Relaxed surfaces of Tb2Co2Al (Immm)

Miller indices refer to the conventional cell with roughly a = 4.0 Å, b = 5.4 Å, c = 8.3 Å. A slab's termination, or an adsorbate's site, needn't be the most stable one. Unless it was free, the lattice is the bulk crystal's, which may come from another functional.

A (112) slab (6 Al, 12 Co and 12 Tb atoms), relaxed in r2SCAN:
30
Lattice="5.4459 0 0 -1.0504 6.6306 0 0 0 29.4973" pbc="T T F"
Tb 3.494 3.166 7.994
Co -0.339 5.52 8.044
Al 0.778 1.412 8.273
Tb 2.369 6.31 8.497
Co 0.878 3.809 8.965
Co 2.418 1.687 10.161
Tb -0.32 5.893 10.654
Al 2.394 4.197 10.84
Tb 5.043 2.496 11.074
Co 3.464 0.095 11.409
Co 3.887 4.461 12.895
Tb 2.318 2.033 13.197
Al 4.988 0.342 13.463
Tb 1.177 5.253 13.688
Co -0.419 2.839 14.008
Co 1.077 0.612 15.488
Tb 3.877 4.829 15.808
Al 1.116 3.109 16.033
Tb 3.786 1.418 16.299
Co 1.167 5.62 16.601
Co 2.64 3.356 18.088
Tb 1.062 0.954 18.423
Al 2.66 5.884 18.656
Tb -0.072 4.188 18.842
Co 3.686 1.763 19.335
Co 4.175 6.272 20.532
Tb 2.685 3.771 21
Al -0.12 2.038 21.224
Tb 2.61 0.285 21.502
Co -0.053 4.561 21.452

A (011) slab (6 Al, 12 Co and 12 Tb atoms), relaxed in r2SCAN:
30
Lattice="5.4459 0 0 -2.2963 7.6165 0 0 0 27.0924" pbc="T T F"
Tb 3.407 3.038 7.674
Tb -0.464 6.847 7.674
Co 4.644 0.304 8.034
Co 0.773 4.112 8.034
Al 0.733 1.911 8.967
Al 2.308 5.719 8.967
Tb 3.417 0.845 10.33
Co 2.338 3.505 10.309
Tb -0.454 4.653 10.33
Co -1.533 7.313 10.309
Tb 0.722 1.954 12.206
Tb 2.297 5.763 12.206
Co 3.45 3.089 12.267
Co -0.421 6.897 12.267
Al 3.413 0.863 13.546
Al -0.458 4.671 13.546
Co -0.495 2.446 14.825
Co 1.079 6.254 14.825
Tb 2.232 3.58 14.887
Tb -1.639 7.388 14.887
Tb 3.408 0.881 16.763
Co 0.616 2.029 16.783
Tb -0.463 4.689 16.763
Co 2.191 5.838 16.783
Al 2.221 3.624 18.125
Al -1.65 7.432 18.125
Co 2.181 1.422 19.058
Co 3.756 5.23 19.058
Tb -0.453 2.496 19.419
Tb 1.122 6.304 19.419

A (121) slab (10 Al, 20 Co and 20 Tb atoms), relaxed in r2SCAN:
50
Lattice="7.9551 0 0 0.3652 10.8544 0 0 0 24.959" pbc="T T F"
Tb 3.521 0.832 7.776
Tb 3.703 6.259 7.776
Al 6.5 4.746 8.166
Al 6.683 10.173 8.166
Co 0.454 0.589 8.326
Co 0.637 6.016 8.326
Tb 1.516 3.534 8.481
Tb 1.698 8.961 8.481
Co 4.365 3.556 8.551
Co 4.547 8.983 8.551
Tb 6.588 2.065 9.744
Tb 6.77 7.492 9.744
Co 3.657 2.208 10.189
Co 3.839 7.635 10.189
Al 1.66 0.762 10.336
Al 1.842 6.189 10.336
Co 7.689 4.644 10.456
Co 7.871 10.071 10.456
Tb 4.755 4.895 10.8
Tb 4.937 10.322 10.8
Tb 1.852 3.486 12.061
Tb 2.035 8.914 12.061
Co 6.915 3.558 12.312
Co 7.098 8.985 12.312
Al 4.787 2.162 12.48
Al 4.97 7.59 12.48
Co 2.659 0.767 12.647
Co 2.842 6.194 12.647
Tb 7.722 0.839 12.898
Tb 7.905 6.266 12.898
Tb 5.003 4.857 14.159
Tb 5.185 10.284 14.159
Co 2.069 5.108 14.503
Co 2.251 10.535 14.503
Al 7.915 3.563 14.623
Al 8.097 8.99 14.623
Co 5.918 2.117 14.77
Co 6.1 7.544 14.77
Tb 2.987 2.26 15.215
Tb 3.169 7.687 15.215
Co 5.21 0.769 16.408
Co 5.393 6.196 16.408
Tb 0.104 0.791 16.478
Tb 0.286 6.218 16.478
Co 1.165 3.736 16.633
Co 1.348 9.163 16.633
Al 3.257 5.006 16.793
Al 3.44 10.433 16.793
Tb 6.054 3.493 17.183
Tb 6.237 8.92 17.183

A (015) slab (14 Al, 28 Co and 28 Tb atoms), relaxed in r2SCAN:
70
Lattice="8.242 0 0 -2.1633 13.995 0 0 0 26.8429" pbc="T T F"
Tb 1.966 12.006 7.922
Tb 6.087 12.006 7.922
Co 2.046 2.26 8.287
Co 6.167 2.26 8.287
Al -0.012 1.016 8.58
Al 4.109 1.016 8.58
Co -0.106 13.631 9.01
Co 4.015 13.631 9.01
Tb -0.02 4.152 9.355
Tb 4.101 4.152 9.355
Tb 2.02 7.289 9.377
Tb 6.141 7.289 9.377
Co -0.081 11.434 9.75
Co 4.04 11.434 9.75
Al 1.984 10.149 10.289
Al 6.105 10.149 10.289
Co -0.064 8.786 10.662
Co 4.057 8.786 10.662
Tb 2.061 1.968 10.939
Tb 6.182 1.968 10.939
Co -0.01 6.519 11.117
Co 4.111 6.519 11.117
Tb 1.963 13.153 11.099
Tb 6.084 13.153 11.099
Al 2.034 5.114 11.654
Al 6.155 5.114 11.654
Co -0.036 3.659 12.114
Co 4.085 3.659 12.114
Tb 1.999 8.144 12.683
Tb 6.12 8.144 12.683
Tb -0.084 10.895 12.717
Tb 4.037 10.895 12.717
Co 0.042 1.511 12.909
Co 4.163 1.511 12.909
Al 2.061 0 13.421
Al 6.182 0 13.421
Co 1.915 12.484 13.934
Co 6.036 12.484 13.934
Tb 2.042 3.1 14.126
Tb 6.163 3.1 14.126
Tb -0.041 5.851 14.16
Tb 4.08 5.851 14.16
Co 1.994 10.336 14.729
Co 6.115 10.336 14.729
Al -0.076 8.881 15.189
Al 4.045 8.881 15.189
Tb -0.005 0.842 15.744
Tb 4.116 0.842 15.744
Co 1.968 7.476 15.726
Co 6.089 7.476 15.726
Tb -0.103 12.027 15.904
Tb 4.018 12.027 15.904
Co 2.022 5.209 16.181
Co 6.143 5.209 16.181
Al -0.026 3.846 16.553
Al 4.095 3.846 16.553
Co 2.039 2.561 17.093
Co 6.16 2.561 17.093
Tb -0.062 6.706 17.466
Tb 4.059 6.706 17.466
Tb 1.978 9.843 17.488
Tb 6.099 9.843 17.488
Co 2.064 0.364 17.833
Co 6.185 0.364 17.833
Al 1.97 12.979 18.263
Al 6.091 12.979 18.263
Co -0.088 11.735 18.556
Co 4.033 11.735 18.556
Tb -0.008 1.989 18.92
Tb 4.113 1.989 18.92

A (132) slab (8 Al, 16 Co and 16 Tb atoms), relaxed in r2SCAN:
40
Lattice="5.4459 0 0 1.9037 11.3256 0 0 0 27.1426" pbc="T T F"
Tb 0.682 2.885 8.063
Co 3.763 4.167 8.191
Al 5.047 6.157 8.253
Tb 3.524 9.025 8.427
Co 6.269 8.12 9.078
Co 1.768 0.589 9.472
Tb 6.363 10.959 9.502
Al 3.329 2.501 9.775
Tb 2.207 5.669 9.753
Co 5.07 4.521 10.315
Co 2.204 8.479 10.801
Tb 4.886 7.354 11.199
Al 3.701 10.377 11.287
Tb 0.603 2.089 11.427
Co 3.348 1.039 11.851
Co 6.126 4.963 12.294
Tb 3.37 3.921 12.609
Al 2.165 6.936 12.807
Tb 6.401 9.981 12.916
Co 3.688 8.921 13.368
Co 4.519 1.465 13.77
Tb 1.805 0.405 14.222
Al 0.595 3.45 14.331
Tb 4.836 6.465 14.528
Co 2.08 5.423 14.843
Co 4.858 9.347 15.286
Tb 2.157 8.297 15.711
Al 4.506 0.009 15.85
Tb 3.32 3.032 15.939
Co 0.556 1.907 16.336
Co 3.135 5.865 16.822
Tb 5.999 4.717 17.384
Al 4.877 7.885 17.362
Tb 3.747 10.753 17.635
Co 6.438 9.797 17.666
Co 1.937 2.266 18.06
Tb 4.682 1.361 18.711
Al 3.159 4.228 18.885
Co 4.443 6.219 18.947
Tb 2.078 7.502 19.075
